Relaxed structures: Pnma GeSe(100) on Fm-3m BaSe(100)

5 cells of GeSe(100) on 4 of BaSe(100), with [001] along [011]; the film is strained by +2.2% and −1.2% in the plane and −0.2% along its normal. The learned potential PET-MAD placed the film on the substrate, for up to three pairs of terminations. DFT then relaxed up to 6 Å on each side of the interface, with the rest of the substrate held and the rest of the film rigid, and the same atoms of each slab alone.

The interface (24 Ba, 50 Ge and 74 Se atoms), relaxed in r2SCAN+rVV10:
148
Lattice="4.6734 0 0 0 18.6937 0 0 0 57.6" pbc="T T F"
Se 0.002 0.005 6.701
Ba 2.339 2.341 6.724
Se 0.002 4.679 6.701
Ba 2.339 7.014 6.724
Se 0.002 9.352 6.701
Ba 2.339 11.687 6.724
Se 0.002 14.026 6.701
Ba 2.339 16.361 6.724
Ba 0.003 0.005 9.954
Se 2.338 2.343 9.959
Ba 0.003 4.679 9.954
Se 2.338 7.017 9.959
Ba 0.003 9.352 9.954
Se 2.338 11.69 9.959
Ba 0.003 14.026 9.954
Se 2.338 16.363 9.959
Se 0 0 13.274
Ba 2.337 2.337 13.274
Se 0 4.673 13.274
Ba 2.337 7.01 13.274
Se 0 9.347 13.274
Ba 2.337 11.684 13.274
Se 0 14.02 13.274
Ba 2.337 16.357 13.274
Ba 0 0 16.579
Se 2.337 2.337 16.579
Ba 0 4.673 16.579
Se 2.337 7.01 16.579
Ba 0 9.347 16.579
Se 2.337 11.684 16.579
Ba 0 14.02 16.579
Se 2.337 16.357 16.579
Se 4.663 0 19.888
Ba 2.328 2.344 19.873
Se 4.659 4.664 19.907
Ba 2.317 7.019 19.887
Se 4.654 9.345 19.916
Ba 2.316 11.674 19.889
Se 4.659 14.027 19.908
Ba 2.327 16.346 19.873
Se 2.347 2.327 23.131
Se 2.276 7.007 23.109
Se 2.27 11.683 23.108
Se 2.342 16.363 23.126
Ba 4.646 4.72 23.224
Ba 4.64 13.974 23.231
Ba 0.003 18.686 23.173
Ba 4.603 9.348 23.272
Ge 1.872 1.944 26.012
Ge 1.868 16.832 26.035
Ge 1.86 5.686 26.216
Ge 1.863 13.095 26.228
Se 3.569 0.041 26.317
Ge 1.883 9.391 26.285
Se 3.584 3.805 26.389
Se 3.585 14.975 26.4
Se 3.593 7.53 26.478
Se 3.593 11.251 26.481
Se 1.264 1.903 28.686
Se 1.267 5.639 28.708
Se 1.262 9.389 28.717
Se 1.266 13.14 28.709
Se 1.264 16.881 28.686
Ge 4.244 0.049 28.904
Ge 4.24 3.726 28.942
Ge 4.239 15.055 28.946
Ge 4.227 7.491 28.99
Ge 4.226 11.283 28.992
Ge 3.03 1.917 31.665
Ge 3.03 5.656 31.665
Ge 3.03 9.395 31.665
Ge 3.03 13.133 31.665
Ge 3.03 16.872 31.665
Se 1.321 0.041 31.948
Se 1.321 3.78 31.948
Se 1.321 7.519 31.948
Se 1.321 11.257 31.948
Se 1.321 14.996 31.948
Se 3.657 1.911 34.157
Se 3.657 5.65 34.157
Se 3.657 9.389 34.157
Se 3.657 13.127 34.157
Se 3.657 16.866 34.157
Ge 0.691 0.047 34.44
Ge 0.691 3.786 34.44
Ge 0.691 7.524 34.44
Ge 0.691 11.263 34.44
Ge 0.691 15.002 34.44
Ge 1.823 1.902 37.107
Ge 1.823 5.641 37.107
Ge 1.823 9.38 37.107
Ge 1.823 13.118 37.107
Ge 1.823 16.857 37.107
Se 3.529 0.039 37.39
Se 3.529 3.778 37.39
Se 3.529 7.517 37.39
Se 3.529 11.255 37.39
Se 3.529 14.994 37.39
Se 1.19 1.909 39.597
Se 1.19 5.647 39.597
Se 1.19 9.386 39.597
Se 1.19 13.125 39.597
Se 1.19 16.863 39.597
Ge 4.156 0.032 39.881
Ge 4.156 3.771 39.881
Ge 4.156 7.51 39.881
Ge 4.156 11.248 39.881
Ge 4.156 14.987 39.881
Ge 3.03 1.917 42.549
Ge 3.03 5.656 42.549
Ge 3.03 9.395 42.549
Ge 3.03 13.133 42.549
Ge 3.03 16.872 42.549
Se 1.321 0.041 42.832
Se 1.321 3.78 42.832
Se 1.321 7.519 42.832
Se 1.321 11.257 42.832
Se 1.321 14.996 42.832
Se 3.657 1.911 45.041
Se 3.657 5.65 45.041
Se 3.657 9.389 45.041
Se 3.657 13.127 45.041
Se 3.657 16.866 45.041
Ge 0.691 0.047 45.324
Ge 0.691 3.786 45.324
Ge 0.691 7.524 45.324
Ge 0.691 11.263 45.324
Ge 0.691 15.002 45.324
Ge 1.823 1.919 48.111
Ge 1.823 5.657 48.111
Ge 1.823 9.396 48.111
Ge 1.823 13.135 48.111
Ge 1.823 16.874 48.111
Se 3.542 0.048 48.345
Se 3.542 3.787 48.345
Se 3.542 7.526 48.345
Se 3.542 11.264 48.345
Se 3.542 15.003 48.345
Se 1.192 1.916 50.579
Se 1.192 5.655 50.579
Se 1.192 9.393 50.579
Se 1.192 13.132 50.579
Se 1.192 16.871 50.579
Ge 4.144 0.046 50.812
Ge 4.144 3.785 50.812
Ge 4.144 7.524 50.812
Ge 4.144 11.262 50.812
Ge 4.144 15.001 50.812

The strained slab of Pnma GeSe(100) alone (50 Ge and 50 Se atoms), relaxed in r2SCAN+rVV10:
100
Lattice="4.6734 0 0 0 18.6937 0 0 0 38.4" pbc="T T F"
Ge 1.774 1.911 6.911
Ge 1.776 5.65 6.913
Ge 1.776 9.389 6.912
Ge 1.776 13.128 6.914
Ge 1.774 16.867 6.91
Se 3.494 0.042 7.127
Se 3.493 3.779 7.128
Se 3.495 7.52 7.126
Se 3.495 11.258 7.127
Se 3.494 14.998 7.128
Se 1.169 1.914 9.374
Se 1.17 5.651 9.375
Se 1.17 9.391 9.374
Se 1.17 13.13 9.376
Se 1.169 16.868 9.373
Ge 4.122 0.044 9.608
Ge 4.122 3.782 9.608
Ge 4.123 7.521 9.607
Ge 4.122 11.26 9.608
Ge 4.122 14.998 9.608
Ge 2.996 1.911 12.372
Ge 2.996 5.65 12.372
Ge 2.996 9.389 12.372
Ge 2.996 13.128 12.372
Ge 2.996 16.866 12.372
Se 1.287 0.035 12.655
Se 1.287 3.774 12.655
Se 1.287 7.513 12.655
Se 1.287 11.252 12.655
Se 1.287 14.99 12.655
Se 3.623 1.905 14.863
Se 3.623 5.644 14.863
Se 3.623 9.383 14.863
Se 3.623 13.121 14.863
Se 3.623 16.86 14.863
Ge 0.656 0.041 15.147
Ge 0.656 3.78 15.147
Ge 0.656 7.518 15.147
Ge 0.656 11.257 15.147
Ge 0.656 14.996 15.147
Ge 1.788 1.896 17.814
Ge 1.788 5.635 17.814
Ge 1.788 9.374 17.814
Ge 1.788 13.112 17.814
Ge 1.788 16.851 17.814
Se 3.495 0.033 18.097
Se 3.495 3.772 18.097
Se 3.495 7.511 18.097
Se 3.495 11.249 18.097
Se 3.495 14.988 18.097
Se 1.155 1.903 20.304
Se 1.155 5.641 20.304
Se 1.155 9.38 20.304
Se 1.155 13.119 20.304
Se 1.155 16.858 20.304
Ge 4.122 0.026 20.587
Ge 4.122 3.765 20.587
Ge 4.122 7.504 20.587
Ge 4.122 11.243 20.587
Ge 4.122 14.981 20.587
Ge 2.996 1.911 23.256
Ge 2.996 5.65 23.256
Ge 2.996 9.389 23.256
Ge 2.996 13.128 23.256
Ge 2.996 16.866 23.256
Se 1.287 0.035 23.539
Se 1.287 3.774 23.539
Se 1.287 7.513 23.539
Se 1.287 11.252 23.539
Se 1.287 14.99 23.539
Se 3.623 1.905 25.747
Se 3.623 5.644 25.747
Se 3.623 9.383 25.747
Se 3.623 13.121 25.747
Se 3.623 16.86 25.747
Ge 0.656 0.041 26.031
Ge 0.656 3.78 26.031
Ge 0.656 7.518 26.031
Ge 0.656 11.257 26.031
Ge 0.656 14.996 26.031
Ge 1.788 1.913 28.817
Ge 1.788 5.651 28.817
Ge 1.788 9.39 28.817
Ge 1.788 13.129 28.817
Ge 1.788 16.868 28.817
Se 3.508 0.042 29.052
Se 3.508 3.781 29.052
Se 3.508 7.52 29.052
Se 3.508 11.258 29.052
Se 3.508 14.997 29.052
Se 1.158 1.91 31.286
Se 1.158 5.649 31.286
Se 1.158 9.388 31.286
Se 1.158 13.126 31.286
Se 1.158 16.865 31.286
Ge 4.11 0.04 31.518
Ge 4.11 3.779 31.518
Ge 4.11 7.518 31.518
Ge 4.11 11.256 31.518
Ge 4.11 14.995 31.518
